Relaxed structures from a DFT study of CO adsorbed on Si(110), with one H on each top Si atom

They can include metastable forms and reference structures, such as a clean host or a free molecule. Learned potentials proposed many of the starting structures, and made any amorphous part.

A slab (CH24OSi60), relaxed in r2SCAN+rVV10 with the first 24 atoms held:
86
Lattice="11.531 0 0 0 10.8715 0 0 0 27" pbc="T T F"
H 0 0.874 5
H 3.844 0.874 5
H 7.687 0.874 5
H 1.922 3.203 5
H 5.766 3.203 5
H 9.609 3.203 5
H 0 6.309 5
H 3.844 6.309 5
H 7.687 6.309 5
H 1.922 8.639 5
H 5.766 8.639 5
H 9.609 8.639 5
Si 0 0 6.214
Si 3.844 0 6.214
Si 7.687 0 6.214
Si 1.922 4.077 6.214
Si 5.766 4.077 6.214
Si 9.609 4.077 6.214
Si 0 5.436 6.214
Si 3.844 5.436 6.214
Si 7.687 5.436 6.214
Si 1.922 9.513 6.214
Si 5.766 9.513 6.214
Si 9.609 9.513 6.214
Si 0 1.36 8.128
Si 3.844 1.36 8.129
Si 7.687 1.36 8.128
Si 1.922 2.718 8.129
Si 5.766 2.718 8.129
Si 9.609 2.718 8.128
Si 0 6.795 8.129
Si 3.844 6.795 8.129
Si 7.687 6.795 8.129
Si 1.922 8.153 8.128
Si 5.766 8.153 8.129
Si 9.609 8.153 8.128
Si 0 -0.001 10.045
Si 3.844 0 10.048
Si 7.688 -0.001 10.045
Si 1.921 4.077 10.048
Si 5.766 4.077 10.048
Si 9.609 4.077 10.047
Si -0.001 5.437 10.049
Si 3.844 5.436 10.048
Si 7.688 5.437 10.049
Si 1.922 9.512 10.048
Si 5.766 9.512 10.048
Si 9.609 9.513 10.047
Si 0 1.357 11.964
Si 3.844 1.359 11.967
Si 7.688 1.357 11.964
Si 1.921 2.717 11.967
Si 5.766 2.717 11.967
Si 9.61 2.717 11.966
Si 3.844 6.794 11.968
Si 7.69 6.796 11.969
Si 11.529 6.796 11.969
Si 1.922 8.153 11.967
Si 5.766 8.153 11.967
Si 9.609 8.161 11.971
Si 1.921 4.085 13.878
Si 5.767 4.085 13.878
Si 9.61 4.083 13.877
Si -0.001 5.427 13.879
Si 3.844 5.426 13.878
Si 7.689 5.427 13.879
Si 1.923 9.52 13.878
Si 5.765 9.52 13.878
Si 9.61 9.523 13.889
Si 0.003 10.864 13.876
Si 3.844 10.863 13.878
Si 7.685 10.864 13.876
H 0.02 0.881 15.078
H 3.844 0.865 15.091
H 7.668 0.881 15.078
H 1.921 3.212 15.091
H 5.767 3.211 15.092
H 9.61 3.207 15.089
H 3.844 6.3 15.091
H 7.689 6.299 15.093
H 11.53 6.299 15.093
H 1.922 8.647 15.092
H 5.766 8.647 15.092
H 9.609 8.636 15.089
C 9.611 0.377 17.245
O 9.558 1.43 17.639

A slab (CH24OSi60), relaxed in r2SCAN+rVV10 with the first 24 atoms held:
86
Lattice="11.531 0 0 0 10.8715 0 0 0 27" pbc="T T F"
H 0 0.874 5
H 3.844 0.874 5
H 7.687 0.874 5
H 1.922 3.203 5
H 5.766 3.203 5
H 9.609 3.203 5
H 0 6.309 5
H 3.844 6.309 5
H 7.687 6.309 5
H 1.922 8.639 5
H 5.766 8.639 5
H 9.609 8.639 5
Si 0 0 6.214
Si 3.844 0 6.214
Si 7.687 0 6.214
Si 1.922 4.077 6.214
Si 5.766 4.077 6.214
Si 9.609 4.077 6.214
Si 0 5.436 6.214
Si 3.844 5.436 6.214
Si 7.687 5.436 6.214
Si 1.922 9.513 6.214
Si 5.766 9.513 6.214
Si 9.609 9.513 6.214
Si 0 1.36 8.128
Si 3.844 1.36 8.129
Si 7.687 1.36 8.128
Si 1.922 2.718 8.129
Si 5.766 2.718 8.129
Si 9.609 2.718 8.129
Si 0 6.795 8.129
Si 3.844 6.795 8.129
Si 7.687 6.795 8.129
Si 1.922 8.153 8.129
Si 5.766 8.153 8.129
Si 9.609 8.153 8.128
Si 0 -0.001 10.045
Si 3.844 0 10.048
Si 7.688 -0.001 10.045
Si 1.921 4.078 10.048
Si 5.766 4.078 10.048
Si 9.609 4.077 10.048
Si -0.001 5.437 10.049
Si 3.844 5.436 10.048
Si 7.688 5.437 10.049
Si 1.922 9.512 10.048
Si 5.766 9.512 10.048
Si 9.609 9.513 10.047
Si 0 1.357 11.964
Si 3.844 1.359 11.967
Si 7.688 1.357 11.965
Si 1.921 2.718 11.967
Si 5.766 2.718 11.967
Si 9.609 2.717 11.966
Si 3.844 6.794 11.968
Si 7.69 6.797 11.969
Si 11.529 6.797 11.969
Si 1.922 8.153 11.968
Si 5.766 8.153 11.968
Si 9.609 8.161 11.971
Si 1.921 4.085 13.878
Si 5.766 4.085 13.878
Si 9.609 4.083 13.877
Si -0.001 5.427 13.879
Si 3.844 5.426 13.878
Si 7.688 5.427 13.879
Si 1.923 9.52 13.878
Si 5.765 9.52 13.878
Si 9.61 9.524 13.889
Si 0.003 10.864 13.876
Si 3.844 10.864 13.878
Si 7.685 10.864 13.877
H 0.021 0.882 15.077
H 3.844 0.865 15.091
H 7.668 0.881 15.079
H 1.921 3.212 15.092
H 5.767 3.212 15.092
H 9.609 3.208 15.09
H 3.844 6.3 15.091
H 7.689 6.299 15.093
H 11.53 6.299 15.093
H 1.922 8.648 15.092
H 5.765 8.648 15.092
H 9.609 8.636 15.09
C 9.626 0.383 17.259
O 9.638 1.44 17.647

A slab (CH24OSi60), relaxed in r2SCAN+rVV10 with the first 24 atoms held:
86
Lattice="11.531 0 0 0 10.8715 0 0 0 27" pbc="T T F"
H 0 0.874 5
H 3.844 0.874 5
H 7.687 0.874 5
H 1.922 3.203 5
H 5.766 3.203 5
H 9.609 3.203 5
H 0 6.309 5
H 3.844 6.309 5
H 7.687 6.309 5
H 1.922 8.639 5
H 5.766 8.639 5
H 9.609 8.639 5
Si 0 0 6.214
Si 3.844 0 6.214
Si 7.687 0 6.214
Si 1.922 4.077 6.214
Si 5.766 4.077 6.214
Si 9.609 4.077 6.214
Si 0 5.436 6.214
Si 3.844 5.436 6.214
Si 7.687 5.436 6.214
Si 1.922 9.513 6.214
Si 5.766 9.513 6.214
Si 9.609 9.513 6.214
Si 0 1.36 8.128
Si 3.844 1.36 8.127
Si 7.688 1.36 8.129
Si 1.922 2.718 8.128
Si 5.766 2.718 8.129
Si 9.61 2.718 8.129
Si 0 6.795 8.129
Si 3.844 6.795 8.129
Si 7.688 6.795 8.128
Si 1.922 8.154 8.129
Si 5.766 8.153 8.128
Si 9.609 8.154 8.129
Si 0 -0.001 10.046
Si 3.844 -0.001 10.044
Si 7.688 0 10.047
Si 1.922 4.078 10.047
Si 5.766 4.078 10.048
Si 9.61 4.078 10.048
Si 0.001 5.438 10.049
Si 3.844 5.438 10.049
Si 7.688 5.436 10.047
Si 1.922 9.512 10.049
Si 5.766 9.512 10.047
Si 9.609 9.512 10.048
Si 0 1.358 11.965
Si 3.845 1.359 11.961
Si 7.688 1.359 11.967
Si 1.922 2.717 11.965
Si 5.766 2.719 11.967
Si 9.61 2.718 11.967
Si 0.003 6.797 11.969
Si 3.842 6.797 11.97
Si 7.688 6.794 11.968
Si 1.923 8.161 11.975
Si 5.766 8.153 11.967
Si 9.61 8.154 11.968
Si 1.922 4.083 13.876
Si 5.765 4.085 13.878
Si 9.61 4.085 13.878
Si 0.001 5.427 13.879
Si 3.843 5.427 13.879
Si 7.687 5.427 13.879
Si 1.922 9.529 13.89
Si 5.768 9.52 13.876
Si 9.61 9.522 13.879
Si 3.849 10.866 13.871
Si 7.688 10.863 13.877
Si 11.529 10.868 13.88
H 3.871 0.886 15.07
H 7.687 0.865 15.091
H 11.514 0.883 15.083
H 1.922 3.207 15.087
H 5.764 3.212 15.092
H 9.611 3.212 15.092
H 0.003 6.299 15.093
H 3.842 6.299 15.093
H 7.688 6.301 15.091
H 1.925 8.649 15.098
H 5.765 8.648 15.09
H 9.61 8.648 15.092
C 2.142 0.744 17.398
O 2.517 1.674 17.91

A slab (CH24OSi60), relaxed in r2SCAN+rVV10 with the first 24 atoms held:
86
Lattice="11.531 0 0 0 10.8715 0 0 0 27" pbc="T T F"
H 0 0.874 5
H 3.844 0.874 5
H 7.687 0.874 5
H 1.922 3.203 5
H 5.766 3.203 5
H 9.609 3.203 5
H 0 6.309 5
H 3.844 6.309 5
H 7.687 6.309 5
H 1.922 8.639 5
H 5.766 8.639 5
H 9.609 8.639 5
Si 0 0 6.214
Si 3.844 0 6.214
Si 7.687 0 6.214
Si 1.922 4.077 6.214
Si 5.766 4.077 6.214
Si 9.609 4.077 6.214
Si 0 5.436 6.214
Si 3.844 5.436 6.214
Si 7.687 5.436 6.214
Si 1.922 9.513 6.214
Si 5.766 9.513 6.214
Si 9.609 9.513 6.214
Si 0 1.359 8.129
Si 3.844 1.36 8.127
Si 7.688 1.36 8.129
Si 1.921 2.718 8.129
Si 5.766 2.718 8.129
Si 9.609 2.718 8.129
Si 0 6.795 8.129
Si 3.844 6.795 8.129
Si 7.688 6.795 8.129
Si 1.921 8.153 8.129
Si 5.766 8.153 8.127
Si 9.609 8.154 8.129
Si 0 0 10.048
Si 3.843 0 10.044
Si 7.688 0 10.048
Si 1.922 4.077 10.048
Si 5.765 4.077 10.048
Si 9.609 4.077 10.048
Si 0 5.436 10.048
Si 3.843 5.436 10.048
Si 7.687 5.436 10.048
Si 1.921 9.513 10.047
Si 5.766 9.514 10.044
Si 9.609 9.513 10.048
Si 0 1.359 11.969
Si 3.844 1.357 11.964
Si 7.687 1.359 11.969
Si 1.922 2.717 11.968
Si 5.765 2.718 11.968
Si 9.609 2.718 11.968
Si 0 6.796 11.968
Si 3.842 6.796 11.967
Si 7.687 6.795 11.968
Si 1.922 8.156 11.969
Si 5.764 8.155 11.963
Si 9.609 8.155 11.969
Si 1.923 4.086 13.878
Si 5.764 4.085 13.879
Si 9.609 4.086 13.878
Si 0 5.428 13.878
Si 3.844 5.429 13.879
Si 7.686 5.428 13.878
Si 1.921 9.519 13.884
Si 5.766 9.521 13.873
Si 9.609 9.521 13.88
Si 0 10.864 13.88
Si 3.842 10.862 13.876
Si 7.687 10.864 13.88
H 3.844 0.884 15.074
H 7.683 0.865 15.095
H 11.53 0.867 15.092
H 1.923 3.213 15.092
H 5.765 3.212 15.092
H 9.608 3.213 15.092
H 0.001 6.301 15.092
H 3.844 6.304 15.092
H 7.686 6.301 15.092
H 1.921 8.643 15.093
H 5.772 8.633 15.076
H 9.608 8.647 15.093
C 4.409 9.974 17.398
O 5.348 10.498 17.734
